Relaxed structures from a DFT study of C on O's site in free-standing monolayer SnO

They can include metastable forms and reference structures, such as a clean host or a free molecule. Learned potentials proposed many of the starting structures, and made any amorphous part.

A slab (CO49Sn50, charge -2), relaxed in r2SCAN+rVV10:
100
Lattice="18.7767 0 0 0 18.7767 0 0 0 18" pbc="T T F"
Sn 1.799 5.646 7.805
Sn 16.696 5.631 7.768
Sn 5.719 5.712 7.839
Sn 1.781 9.296 7.818
Sn 5.687 9.279 7.825
Sn 9.5 9.407 7.824
Sn 16.84 9.448 7.822
Sn 13.136 9.536 7.828
Sn 5.644 12.999 7.827
Sn 1.94 13.091 7.822
Sn 9.277 13.124 7.825
Sn 16.996 13.239 7.82
Sn 13.088 13.253 7.827
Sn 13.057 16.819 7.84
Sn 2.083 16.902 7.773
Sn 16.978 16.885 7.808
Sn 13.246 1.721 7.881
Sn 16.923 1.771 7.856
Sn 9.389 1.88 7.859
Sn 1.855 1.983 7.858
Sn 5.53 2.035 7.884
Sn 9.542 5.617 7.871
Sn 13.167 5.602 7.86
Sn 5.613 16.934 7.864
Sn 9.235 16.918 7.872
O 16.61 3.782 8.824
O 18.572 5.661 8.808
O 0.205 16.871 8.81
O 2.169 18.749 8.829
O 3.819 5.784 8.858
O 13.125 7.625 8.889
O 3.722 9.269 8.888
O 7.638 9.326 8.942
O 11.137 13.204 8.945
O 15.053 13.264 8.89
O 5.658 14.909 8.889
O 14.956 16.747 8.86
O 9.291 0.023 9.036
O 5.585 0.115 8.961
O 11.289 1.784 9.009
C 0.001 1.876 9.002
O 7.489 1.976 9.008
O 13.193 3.644 8.957
O 9.488 3.737 9.035
O 7.681 5.686 9.006
O 1.764 7.467 9.047
O 9.578 7.532 8.98
O 16.726 7.577 8.952
O 18.683 9.374 8.997
O 14.966 9.56 9.004
O 5.657 11.076 9.028
O 1.864 11.17 8.977
O 9.388 11.264 9.005
O 16.915 11.367 8.981
O 13.119 11.456 9.031
O 3.815 12.976 9.004
O 0.097 13.163 8.997
O 2.055 14.958 8.958
O 9.198 15 8.977
O 11.093 16.847 9.009
O 5.693 3.931 9.056
O 11.387 5.598 9.119
O 14.875 5.699 9.142
O 5.749 7.529 9.118
O 11.327 9.514 9.067
O 7.451 13.016 9.069
O 13.025 15.003 9.12
O 17.011 15.065 9.053
O 3.906 16.835 9.147
O 7.393 16.938 9.124
O 13.083 18.602 9.053
O 15.001 1.673 9.189
O 3.775 2.083 9.193
O 1.902 4.051 9.169
O 16.874 18.482 9.17
Sn 0.107 0.023 10.143
Sn 18.668 3.733 10.141
Sn 18.62 7.409 10.123
Sn 3.722 7.488 10.145
Sn 3.743 11.114 10.138
Sn 15.034 11.421 10.141
Sn 15.052 15.044 10.148
Sn 0.157 15.123 10.126
Sn 3.762 0.079 10.198
Sn 7.415 0.102 10.192
Sn 11.365 3.658 10.19
Sn 15.017 3.678 10.193
Sn 7.564 3.815 10.188
Sn 3.744 3.961 10.232
Sn 7.657 7.518 10.181
Sn 11.376 7.563 10.183
Sn 14.944 7.597 10.168
Sn 7.53 11.153 10.185
Sn 0.002 11.268 10.151
Sn 11.246 11.376 10.186
Sn 3.839 14.936 10.17
Sn 7.404 14.97 10.184
Sn 11.118 15.015 10.183
Sn 15.031 18.573 10.231
Sn 11.214 18.721 10.189

A slab (CO49Sn50, charge -2), relaxed in r2SCAN+rVV10:
100
Lattice="18.7767 0 0 0 18.7767 0 0 0 18" pbc="T T F"
Sn 1.883 5.811 7.787
Sn 16.794 5.788 7.79
Sn 5.821 9.34 7.842
Sn 9.426 9.294 7.846
Sn 1.919 9.424 7.837
Sn 12.974 9.435 7.836
Sn 16.8 9.476 7.837
Sn 1.975 13.054 7.838
Sn 5.801 13.098 7.838
Sn 16.859 13.107 7.836
Sn 9.351 13.24 7.846
Sn 12.956 13.193 7.842
Sn 1.982 16.743 7.789
Sn 16.894 16.721 7.785
Sn 13.389 1.822 7.885
Sn 1.758 1.907 7.879
Sn 5.388 1.933 7.886
Sn 9.388 1.876 7.898
Sn 17.019 1.851 7.879
Sn 9.442 5.449 7.895
Sn 5.629 5.619 7.865
Sn 13.187 5.576 7.868
Sn 13.15 16.913 7.864
Sn 5.587 16.955 7.869
Sn 9.334 17.082 7.896
O 18.713 5.961 8.734
O 0.063 16.573 8.734
O 11.381 1.84 8.943
O 7.395 1.914 8.943
O 16.833 3.982 8.898
O 13.033 7.548 8.935
O 3.914 9.413 8.903
O 14.833 9.52 8.945
O 18.739 9.466 8.907
O 9.389 11.267 8.855
O 3.941 13.011 8.945
O 0.037 13.063 8.91
O 14.864 13.119 8.902
O 5.741 14.983 8.938
O 16.906 18.479 8.947
O 1.944 18.553 8.894
O 5.468 0.08 9.037
O 13.307 3.675 9.036
O 1.871 4.056 8.952
O 7.529 5.501 9.016
O 3.812 5.804 9.013
O 9.454 7.324 8.989
O 5.785 7.512 9.028
O 16.736 7.69 9.049
O 5.864 11.2 9.01
O 12.912 11.333 9.009
O 2.039 14.841 9.049
O 12.994 15.021 9.029
O 9.323 15.209 8.991
O 14.968 16.729 9.013
O 11.249 17.031 9.015
O 5.5 3.78 9.075
O 11.352 5.476 9.059
O 14.926 5.76 9.118
O 1.933 7.664 9.091
O 7.688 9.291 9.11
O 11.159 9.354 9.138
O 1.965 11.227 9.093
O 16.81 11.302 9.092
O 7.618 13.18 9.138
O 11.089 13.243 9.11
O 16.845 14.868 9.089
O 3.848 16.772 9.119
O 7.423 17.055 9.06
O 13.278 18.752 9.074
O 9.351 0.113 9.172
O 15.208 1.815 9.179
C 0 1.878 9.18
O 3.568 1.943 9.18
O 9.425 3.641 9.17
Sn 18.722 7.574 10.12
Sn 0.054 14.959 10.12
Sn 7.372 0.123 10.212
Sn 11.352 0.067 10.211
Sn 11.403 3.631 10.211
Sn 7.425 3.687 10.211
Sn 15.159 3.787 10.215
Sn 18.744 3.805 10.162
Sn 3.6 3.881 10.211
Sn 7.603 7.392 10.205
Sn 11.271 7.414 10.198
Sn 3.832 7.591 10.179
Sn 14.898 7.624 10.183
Sn 3.908 11.209 10.154
Sn 7.65 11.232 10.203
Sn -0.001 11.264 10.162
Sn 11.127 11.302 10.202
Sn 14.868 11.323 10.153
Sn 3.876 14.907 10.184
Sn 14.947 14.941 10.179
Sn 7.504 15.118 10.2
Sn 11.176 15.141 10.205
Sn 0.033 18.727 10.16
Sn 3.615 18.746 10.214
Sn 15.179 18.651 10.21

A slab (CO49Sn50, charge -2), relaxed in HSE06:
100
Lattice="18.8887 0 0 0 18.8887 0 0 0 18" pbc="T T F"
Sn 1.797 5.681 7.834
Sn 16.799 5.665 7.778
Sn 5.719 9.321 7.836
Sn 1.79 9.351 7.837
Sn 9.562 9.458 7.824
Sn 16.941 9.511 7.838
Sn 13.209 9.601 7.832
Sn 5.682 13.068 7.831
Sn 1.957 13.164 7.837
Sn 9.32 13.201 7.823
Sn 13.163 13.337 7.835
Sn 17.099 13.318 7.836
Sn 13.139 16.909 7.848
Sn 2.091 17.001 7.778
Sn 17.086 16.978 7.833
Sn 13.329 1.724 7.879
Sn 17.036 1.798 7.853
Sn 9.449 1.893 7.853
Sn 1.847 1.974 7.856
Sn 5.56 2.057 7.88
Sn 9.604 5.65 7.868
Sn 13.253 5.633 7.856
Sn 5.743 5.752 7.851
Sn 5.644 17.041 7.854
Sn 9.287 17.019 7.865
O 16.695 3.799 8.801
O 18.665 5.7 8.826
O 0.219 16.959 8.819
O 2.189 18.862 8.81
O 5.612 0.127 8.944
O 13.283 3.658 8.943
O 3.841 5.816 8.873
O 13.202 7.676 8.871
O 3.738 9.315 8.895
O 7.695 9.365 8.93
O 11.184 13.29 8.93
O 15.145 13.347 8.89
O 5.695 14.998 8.865
O 15.038 16.843 8.872
O 9.348 0.026 9.016
O 11.359 1.796 8.993
C 18.885 1.886 9.006
O 7.537 1.99 8.988
O 9.548 3.76 9.022
O 5.735 3.958 9.045
O 7.735 5.725 8.992
O 9.654 7.571 8.967
O 16.819 7.641 8.959
O 18.796 9.434 9.005
O 15.044 9.633 8.998
O 5.697 11.12 9.024
O 1.879 11.237 8.984
O 9.439 11.328 8.988
O 17.018 11.438 8.989
O 13.188 11.542 9.03
O 3.853 13.041 9.002
O 0.101 13.241 8.999
O 2.08 15.034 8.961
O 9.232 15.092 8.959
O 11.15 16.939 8.995
O 13.15 18.706 9.038
O 11.467 5.623 9.101
O 14.967 5.741 9.13
O 1.767 7.507 9.055
O 5.783 7.572 9.128
O 11.397 9.579 9.065
O 7.488 13.084 9.069
O 13.096 15.086 9.125
O 17.116 15.155 9.06
O 3.933 16.933 9.127
O 7.429 17.051 9.101
O 15.088 1.666 9.177
O 3.797 2.108 9.175
O 1.903 4.085 9.192
O 16.98 18.572 9.19
Sn 0.085 0.031 10.147
Sn 18.796 3.741 10.147
Sn 3.742 7.53 10.144
Sn 18.722 7.46 10.12
Sn 15.024 7.643 10.149
Sn 3.774 11.176 10.129
Sn 0.005 11.338 10.147
Sn 15.116 11.493 10.13
Sn 3.875 15.031 10.148
Sn 15.139 15.13 10.142
Sn 0.167 15.208 10.118
Sn 3.787 0.087 10.167
Sn 7.459 0.108 10.161
Sn 11.438 3.677 10.164
Sn 15.106 3.69 10.166
Sn 7.613 3.837 10.162
Sn 3.765 3.977 10.222
Sn 7.711 7.558 10.164
Sn 11.451 7.604 10.16
Sn 7.58 11.209 10.166
Sn 11.303 11.45 10.166
Sn 7.441 15.065 10.157
Sn 11.171 15.103 10.161
Sn 15.119 18.683 10.22
Sn 11.278 18.831 10.161

A slab (CO49Sn50, charge +2), relaxed in HSE06:
100
Lattice="18.8887 0 0 0 18.8887 0 0 0 18" pbc="T T F"
Sn 1.969 2.372 7.156
Sn 5.669 1.988 7.632
Sn 5.727 5.594 7.6
Sn 1.719 5.929 7.559
Sn 16.892 5.874 7.632
Sn 9.591 1.952 7.69
Sn 9.663 5.513 7.703
Sn 13.371 5.623 7.701
Sn 5.806 9.206 7.686
Sn 9.461 9.352 7.742
Sn 1.944 9.451 7.701
Sn 13.11 9.61 7.73
Sn 16.88 9.735 7.661
Sn 9.231 13.304 7.748
Sn 9.32 17.116 7.699
Sn 13.435 1.712 7.777
Sn 2.123 13.032 7.774
Sn 5.679 13.132 7.775
Sn 16.996 13.302 7.846
Sn 13.03 13.354 7.815
Sn 13.163 16.882 7.837
Sn 5.517 17.243 7.783
Sn 1.822 16.812 7.882
Sn 17.077 1.592 7.98
Sn 17.057 16.838 8.109
O 1.554 3.978 8.531
O 3.486 1.964 8.602
O 3.604 5.702 8.606
C 0.464 1.474 8.656
O 7.583 2.028 8.719
O 17.028 3.631 8.678
O 7.669 5.471 8.689
O 16.856 7.828 8.701
O 18.834 9.623 8.732
O 5.786 11.128 8.744
O 11.537 1.839 8.843
O 13.524 3.64 8.826
O 13.268 7.633 8.765
O 3.914 9.217 8.805
O 9.286 11.332 8.816
O 0.23 13.109 8.829
O 2.186 14.961 8.834
O 9.455 0.138 8.88
O 5.515 3.789 8.858
O 11.603 5.528 8.919
O 18.607 5.852 8.947
O 5.754 7.295 8.927
O 9.61 7.348 8.858
O 1.739 7.639 8.929
O 14.979 9.71 8.874
O 11.049 13.35 8.927
O 15.027 13.352 8.888
O 9.179 15.256 8.86
O 5.491 15.371 8.864
O 11.192 17.008 8.879
O 7.422 17.263 8.891
O 3.499 17.481 8.913
O 5.578 0.3 9.037
O 9.643 3.712 9.035
O 15.213 5.72 8.968
O 7.645 9.2 8.968
O 11.272 9.48 8.981
O 2.115 11.191 9.007
O 13.025 11.53 8.971
O 16.958 11.51 9.044
O 15.123 16.793 9.016
O 13.258 18.708 9.001
O 15.272 1.591 9.142
O 7.377 13.296 9.055
O 4.018 13.075 9.17
O 13.047 15.113 9.171
O 17.198 14.995 9.259
O 0.952 0.571 9.365
O 0.364 16.797 9.459
O 17.107 18.506 9.529
Sn 3.598 3.874 9.823
Sn 18.771 3.958 9.881
Sn 3.716 0.336 10.047
Sn 7.641 3.764 10.007
Sn 7.675 7.31 10.033
Sn 3.792 7.423 9.987
Sn 11.444 7.496 10.043
Sn 15.074 7.737 9.994
Sn 18.721 7.778 9.999
Sn 7.57 0.206 10.053
Sn 11.574 3.677 10.081
Sn 15.25 3.751 10.055
Sn 3.981 11.067 10.107
Sn 7.533 11.218 10.066
Sn 0.051 11.305 10.071
Sn 11.146 11.414 10.091
Sn 14.983 11.479 10.115
Sn 11.055 15.186 10.133
Sn 7.395 15.291 10.07
Sn 11.311 18.881 10.07
Sn 3.869 14.969 10.174
Sn 0.21 14.768 10.265
Sn 14.963 15.017 10.262
Sn 15.011 18.683 10.329
Sn 18.68 18.257 10.844

A slab (CO49Sn50, charge +2), relaxed in HSE06:
100
Lattice="18.8887 0 0 0 18.8887 0 0 0 18" pbc="T T F"
Sn 2.315 2.369 7.124
Sn 5.865 2.121 7.638
Sn 1.678 5.789 7.587
Sn 5.828 5.794 7.628
Sn 13.09 1.711 7.748
Sn 9.722 5.736 7.732
Sn 16.91 5.686 7.706
Sn 5.674 9.31 7.688
Sn 1.755 9.394 7.689
Sn 16.816 9.624 7.703
Sn 9.353 13.169 7.74
Sn 5.566 16.982 7.728
Sn 9.183 16.974 7.717
Sn 9.398 1.928 7.76
Sn 13.347 5.519 7.796
Sn 9.642 9.442 7.767
Sn 13.352 9.58 7.796
Sn 5.583 13.019 7.753
Sn 1.917 13.108 7.797
Sn 13.233 13.457 7.816
Sn 13.039 16.947 7.788
Sn 17.022 1.535 7.872
Sn 17.083 13.45 7.873
Sn 17.078 16.998 7.981
Sn 1.889 17.077 8.155
O 1.545 3.8 8.504
O 3.905 2.26 8.58
O 3.588 5.708 8.609
O 5.639 0.211 8.714
C 1.764 0.783 8.669
O 7.778 5.821 8.721
O 16.773 7.591 8.67
O 15.108 1.558 8.768
O 13.436 7.503 8.801
O 3.694 9.251 8.763
O 7.668 9.333 8.782
O 18.645 9.499 8.821
O 5.532 15.004 8.801
O 11.072 16.956 8.832
O 15.148 17.003 8.85
O 11.216 1.755 8.947
O 13.254 3.504 8.95
O 9.573 3.855 8.883
O 1.624 7.564 8.934
O 5.622 11.087 8.925
O 1.84 11.167 8.945
O 16.897 11.54 8.895
O 13.333 11.621 8.916
O 7.434 13.053 8.922
O 11.255 13.346 8.875
O 1.996 15.057 8.914
O 9.185 15.071 8.871
O 9.211 18.869 8.884
O 7.565 2.084 9.009
O 17.223 3.213 9.05
O 5.778 4.093 8.952
O 15.242 5.331 8.992
O 11.574 5.61 9.039
O 18.588 5.678 9.039
O 5.685 7.479 8.963
O 9.752 7.601 8.974
O 11.599 9.546 9.011
O 9.514 11.293 8.963
O 3.758 13.021 9.049
O 0.092 13.183 8.992
O 15.197 13.597 8.987
O 7.309 16.991 8.984
O 13.065 18.733 9.023
O 3.808 17.124 9.079
O 15.086 9.602 9.151
O 13.115 15.267 9.173
O 17.338 15.338 9.235
O 0.75 1.051 9.347
O 17.181 18.74 9.333
O 0.637 17.108 9.845
Sn 3.853 0.243 9.931
Sn 3.84 3.978 9.878
Sn 0.079 3.85 10.044
Sn 3.684 7.473 9.972
Sn 7.7 7.56 10.031
Sn 18.667 7.642 10.045
Sn 7.403 0.065 10.069
Sn 15.169 3.501 10.087
Sn 11.387 3.697 10.13
Sn 7.693 3.994 10.07
Sn 11.581 7.572 10.123
Sn 15.139 7.613 10.09
Sn 3.74 11.078 10.093
Sn 7.554 11.18 10.063
Sn 18.821 11.295 10.088
Sn 11.404 11.455 10.104
Sn 3.828 14.95 10.136
Sn 7.381 15.021 10.063
Sn 11.093 15.142 10.109
Sn 11.09 18.792 10.098
Sn 15.125 11.566 10.162
Sn 15.046 15.271 10.244
Sn 14.931 18.775 10.153
Sn 0.244 14.978 10.377
Sn 18.638 18.627 10.876

A slab (CO49Sn50, charge +1, net moment 1 μB), relaxed in HSE06:
100
Lattice="18.8887 0 0 0 18.8887 0 0 0 18" pbc="T T F"
Sn 1.868 5.946 7.744
Sn 17.025 16.723 7.743
Sn 16.951 1.78 7.813
Sn 1.941 2.002 7.813
Sn 5.766 5.71 7.831
Sn 16.768 5.905 7.789
Sn 5.838 9.295 7.846
Sn 9.566 9.372 7.831
Sn 9.326 13.296 7.828
Sn 13.054 13.373 7.845
Sn 2.126 16.765 7.787
Sn 13.126 16.96 7.828
Sn 13.37 1.731 7.871
Sn 9.447 1.892 7.884
Sn 5.523 2.051 7.871
Sn 9.615 5.503 7.889
Sn 13.275 5.609 7.874
Sn 1.874 9.47 7.892
Sn 13.109 9.564 7.858
Sn 16.855 9.634 7.901
Sn 2.039 13.036 7.9
Sn 5.784 13.106 7.857
Sn 17.019 13.199 7.891
Sn 5.619 17.062 7.871
Sn 9.278 17.167 7.886
O 16.85 3.847 8.694
O 2.043 18.822 8.693
O 3.758 5.871 8.799
O 15.134 16.798 8.797
O 11.468 1.782 8.931
C 0.002 1.89 8.948
O 7.426 2 8.93
O 1.78 4.135 8.888
O 13.178 7.586 8.904
O 3.868 9.32 8.925
O 9.446 11.334 8.88
O 15.025 13.349 8.923
O 5.716 15.084 8.901
O 17.111 18.533 8.888
O 5.457 0.182 8.995
O 13.437 3.6 8.996
O 7.703 5.566 8.978
O 18.596 5.815 8.98
O 9.657 7.393 8.966
O 16.81 7.779 9.033
O 7.769 9.276 9.022
O 18.794 9.561 8.996
O 5.85 11.127 8.995
O 13.043 11.543 8.995
O 0.099 13.11 8.996
O 11.123 13.393 9.02
O 2.083 14.892 9.032
O 9.236 15.277 8.961
O 0.296 16.855 8.978
O 11.19 17.104 8.975
O 15.307 1.663 9.132
O 3.585 2.119 9.132
O 5.572 3.926 9.088
O 11.512 5.469 9.107
O 15.064 5.748 9.148
O 5.829 7.477 9.131
O 1.751 7.628 9.107
O 14.909 9.641 9.068
O 3.984 13.029 9.067
O 17.141 15.041 9.105
O 13.063 15.192 9.128
O 3.83 16.923 9.146
O 7.382 17.202 9.104
O 13.321 18.744 9.085
O 9.345 0.143 9.17
O 9.549 3.638 9.173
O 11.333 9.482 9.153
O 1.999 11.229 9.176
O 16.895 11.441 9.177
O 7.56 13.188 9.151
Sn 18.754 3.891 9.716
Sn 0.139 18.778 9.714
Sn 15.219 18.634 10.149
Sn 3.69 0.037 10.162
Sn 11.332 0.002 10.208
Sn 7.404 0.17 10.219
Sn 11.49 3.61 10.22
Sn 15.204 3.744 10.163
Sn 7.56 3.778 10.21
Sn 3.672 4.035 10.15
Sn 7.752 7.443 10.197
Sn 11.418 7.509 10.204
Sn 3.832 7.562 10.165
Sn 14.967 7.701 10.212
Sn 18.734 7.698 10.194
Sn 3.957 11.166 10.208
Sn 7.674 11.223 10.183
Sn 11.218 11.448 10.184
Sn 14.936 11.505 10.208
Sn 0.159 14.973 10.192
Sn 3.927 14.97 10.211
Sn 15.061 15.107 10.163
Sn 7.476 15.161 10.201
Sn 11.14 15.226 10.193
Sn 0.002 11.335 10.257

A slab (CO49Sn50, charge +1, net moment 1 μB), relaxed in HSE06:
100
Lattice="18.8887 0 0 0 18.8887 0 0 0 18" pbc="T T F"
Sn 1.9 2.344 7.264
Sn 5.761 5.607 7.612
Sn 16.92 5.775 7.605
Sn 1.831 5.979 7.559
Sn 5.594 1.893 7.662
Sn 9.582 1.878 7.737
Sn 9.609 5.46 7.732
Sn 13.316 5.597 7.728
Sn 5.87 9.295 7.714
Sn 1.991 9.437 7.736
Sn 13.072 9.565 7.728
Sn 16.92 9.627 7.67
Sn 9.382 17.12 7.74
Sn 13.482 1.757 7.809
Sn 9.432 9.403 7.753
Sn 2.102 13.017 7.787
Sn 5.661 13.22 7.808
Sn 17.017 13.208 7.829
Sn 13.059 13.316 7.801
Sn 9.256 13.379 7.771
Sn 13.244 16.876 7.838
Sn 5.459 17.263 7.819
Sn 17.097 1.612 7.917
Sn 1.755 16.852 7.855
Sn 17.044 16.813 8.055
O 1.802 4.085 8.541
O 17.034 3.736 8.647
O 3.472 1.903 8.65
O 7.55 1.913 8.742
O 3.784 5.784 8.659
C 0.34 1.672 8.76
O 5.521 3.726 8.806
O 7.655 5.423 8.773
O 18.745 5.849 8.762
O 9.55 7.356 8.809
O 13.182 7.611 8.787
O 16.877 7.771 8.757
O 3.994 9.279 8.821
O 18.882 9.539 8.752
O 14.959 9.64 8.819
O 5.818 11.228 8.791
O 9.287 11.427 8.81
O 2.094 14.973 8.794
O 7.419 17.246 8.84
O 11.556 1.811 8.866
O 13.483 3.679 8.899
O 11.509 5.504 8.947
O 15.17 5.741 8.924
O 5.876 7.386 8.878
O 0.212 13.05 8.851
O 15.051 13.257 8.869
O 11.091 13.367 8.926
O 9.252 15.308 8.948
O 5.439 15.411 8.914
O 11.302 17.01 8.897
O 9.493 0.08 8.962
O 1.869 7.643 8.985
O 11.21 9.491 8.991
O 2.119 11.174 9.036
O 16.974 11.405 9.033
O 13.015 11.483 8.957
O 15.144 16.744 9.031
O 3.395 17.44 8.975
O 13.35 18.728 8.976
O 5.512 0.211 9.114
O 9.599 3.625 9.054
O 7.69 9.308 9.052
O 7.385 13.412 9.05
O 13.11 15.064 9.135
O 15.28 1.694 9.195
O 3.963 13.121 9.167
O 17.177 14.931 9.202
O 0.889 0.659 9.449
O 0.252 16.798 9.377
O 17.053 18.545 9.387
Sn 18.878 3.847 9.826
Sn 3.636 3.905 9.831
Sn 7.589 3.68 10.016
Sn 7.698 7.345 10.048
Sn 3.896 7.477 10.007
Sn 11.375 7.487 10.038
Sn 15.065 7.682 9.979
Sn 18.771 7.656 9.979
Sn 7.534 0.147 10.077
Sn 3.594 0.318 10.102
Sn 11.545 3.649 10.107
Sn 15.294 3.775 10.064
Sn 3.996 11.121 10.124
Sn 0.057 11.236 10.082
Sn 7.561 11.303 10.093
Sn 11.148 11.434 10.083
Sn 14.991 11.396 10.082
Sn 11.152 15.19 10.147
Sn 7.401 15.349 10.089
Sn 11.392 18.868 10.089
Sn 0.178 14.773 10.227
Sn 15.023 14.957 10.235
Sn 3.771 15.051 10.163
Sn 15.063 18.726 10.313
Sn 18.636 18.336 10.736

A slab (CO49Sn50), relaxed in HSE06:
100
Lattice="18.8887 0 0 0 18.8887 0 0 0 18" pbc="T T F"
Sn 1.81 2.441 7.376
Sn 5.76 5.587 7.749
Sn 16.955 5.709 7.691
Sn 1.868 6.016 7.662
Sn 5.539 1.878 7.759
Sn 2.045 9.443 7.825
Sn 5.917 9.361 7.801
Sn 13.017 9.533 7.837
Sn 16.868 9.58 7.779
Sn 9.402 17.168 7.845
Sn 17.168 1.601 7.87
Sn 9.563 1.829 7.868
Sn 13.518 1.805 7.913
Sn 9.563 5.423 7.858
Sn 13.311 5.543 7.867
Sn 9.425 9.401 7.864
Sn 2.075 13.006 7.868
Sn 16.995 13.126 7.908
Sn 5.662 13.29 7.891
Sn 13.025 13.31 7.884
Sn 9.268 13.45 7.87
Sn 1.656 16.872 7.91
Sn 13.295 16.892 7.915
Sn 5.387 17.281 7.884
Sn 17.022 16.739 8.08
O 18.817 6.144 8.574
O 3.436 1.948 8.695
O 1.798 4.166 8.701
C 0.303 1.7 8.844
O 7.522 1.842 8.847
O 17.191 3.784 8.779
O 0.011 9.507 8.79
O 5.541 3.667 8.946
O 7.624 5.402 8.939
O 3.894 5.767 8.877
O 9.506 7.346 8.913
O 5.926 7.444 8.904
O 13.142 7.561 8.887
O 16.79 7.798 8.911
O 4.076 9.363 8.911
O 14.867 9.638 8.921
O 5.869 11.317 8.883
O 9.295 11.47 8.864
O 0.179 12.988 8.928
O 15.013 13.196 8.926
O 2.012 14.956 8.863
O 7.371 17.264 8.865
O 11.549 1.787 8.974
O 15.173 5.697 9.044
O 12.937 11.488 9.038
O 5.399 15.433 8.99
O 11.374 17.051 8.965
O 13.431 18.762 9.04
O 9.49 0.044 9.139
O 9.557 3.577 9.147
O 13.457 3.681 9.086
O 11.448 5.472 9.055
O 2.017 7.689 9.094
O 11.177 9.468 9.122
O 2.124 11.168 9.134
O 16.942 11.338 9.144
O 11.065 13.417 9.053
O 7.413 13.508 9.116
O 9.28 15.403 9.072
O 15.159 16.698 9.118
O 3.312 17.392 9.05
O 5.413 0.187 9.185
O 0.971 0.474 9.216
O 7.709 9.364 9.184
O 3.938 13.15 9.211
O 13.119 15.054 9.194
O 15.327 1.77 9.252
O 17.132 14.839 9.264
O 17.034 18.544 9.277
O 0.141 16.737 9.429
Sn 3.631 3.905 9.965
Sn 18.788 7.65 10.01
Sn 3.421 0.337 10.119
Sn 0.076 3.573 10.063
Sn 7.539 3.622 10.13
Sn 7.679 7.364 10.149
Sn 11.341 7.449 10.142
Sn 3.96 7.536 10.113
Sn 15.028 7.64 10.094
Sn 7.452 0.115 10.163
Sn 11.52 3.62 10.223
Sn 15.386 3.765 10.175
Sn 0.055 11.181 10.155
Sn 4.019 11.175 10.2
Sn 7.587 11.36 10.176
Sn 14.939 11.372 10.167
Sn 11.114 11.455 10.175
Sn 3.7 15.11 10.208
Sn 11.187 15.242 10.237
Sn 7.386 15.418 10.159
Sn 11.443 18.869 10.187
Sn 0.137 14.736 10.288
Sn 15.031 14.914 10.296
Sn 15.141 18.781 10.339
Sn 18.652 18.459 10.624

A slab (CO49Sn50), relaxed in HSE06:
100
Lattice="18.8887 0 0 0 18.8887 0 0 0 18" pbc="T T F"
Sn 1.867 5.742 7.774
Sn 16.765 5.69 7.776
Sn 5.733 9.331 7.831
Sn 1.795 9.367 7.821
Sn 9.548 9.459 7.832
Sn 16.94 9.518 7.821
Sn 13.205 9.592 7.826
Sn 1.95 13.147 7.82
Sn 5.68 13.075 7.827
Sn 9.335 13.207 7.833
Sn 13.153 13.331 7.832
Sn 17.093 13.295 7.821
Sn 17.017 16.92 7.772
Sn 2.12 16.978 7.776
Sn 13.284 1.731 7.897
Sn 9.447 1.887 7.853
Sn 5.605 2.044 7.898
Sn 9.595 5.646 7.881
Sn 13.221 5.646 7.86
Sn 5.763 5.744 7.858
Sn 13.124 16.915 7.858
Sn 5.666 17.022 7.862
Sn 9.293 17.017 7.884
Sn 16.924 1.786 8.008
Sn 1.958 1.989 8.014
O 18.686 5.652 8.812
O 0.198 17.013 8.81
O 16.751 3.806 8.917
O 3.815 5.815 8.871
O 16.834 7.594 8.928
O 13.213 7.661 8.885
O 3.735 9.311 8.887
O 15.153 13.349 8.886
O 5.673 15.008 8.886
O 2.053 15.074 8.926
O 15.072 16.844 8.871
O 2.132 18.86 8.92
O 9.34 0.037 9.048
O 5.606 0.143 8.973
O 11.37 1.776 8.987
C 18.885 1.888 8.995
O 7.521 1.999 8.983
O 13.282 3.638 8.968
O 9.551 3.738 9.047
O 7.717 5.692 9.01
O 1.749 7.504 9.041
O 9.634 7.557 8.989
O 7.68 9.369 8.955
O 18.779 9.418 9.022
O 15.068 9.609 9.001
O 5.682 11.14 9.02
O 1.863 11.226 8.977
O 9.441 11.333 9.001
O 17.028 11.437 8.98
O 13.202 11.525 9.024
O 3.819 13.058 9.005
O 0.112 13.246 9.021
O 11.203 13.295 8.955
O 9.25 15.108 8.992
O 17.139 15.157 9.039
O 11.171 16.968 9.011
O 5.691 3.937 9.086
O 1.907 4.028 9.069
O 11.465 5.612 9.125
O 14.963 5.711 9.134
O 5.775 7.554 9.126
O 11.396 9.564 9.066
O 7.486 13.102 9.068
O 13.112 15.105 9.129
O 3.923 16.958 9.135
O 7.422 17.055 9.128
O 16.975 18.636 9.065
O 13.197 18.723 9.083
O 15.137 1.689 9.193
O 3.747 2.087 9.192
Sn 18.781 3.852 9.977
Sn 0.098 18.811 9.978
Sn 18.732 7.501 10.112
Sn 3.758 7.553 10.149
Sn 3.772 11.18 10.134
Sn 15.116 11.483 10.134
Sn 15.13 15.107 10.149
Sn 0.155 15.164 10.109
Sn 3.838 0.018 10.228
Sn 7.473 0.101 10.194
Sn 11.418 3.678 10.193
Sn 7.621 3.83 10.194
Sn 15.047 3.759 10.227
Sn 3.783 4.01 10.226
Sn 7.703 7.558 10.188
Sn 11.44 7.613 10.183
Sn 15.026 7.655 10.153
Sn 7.576 11.226 10.182
Sn 0.001 11.332 10.163
Sn 11.307 11.438 10.183
Sn 3.86 15.013 10.153
Sn 7.445 15.053 10.185
Sn 11.183 15.104 10.19
Sn 15.103 18.654 10.224
Sn 11.27 18.832 10.195
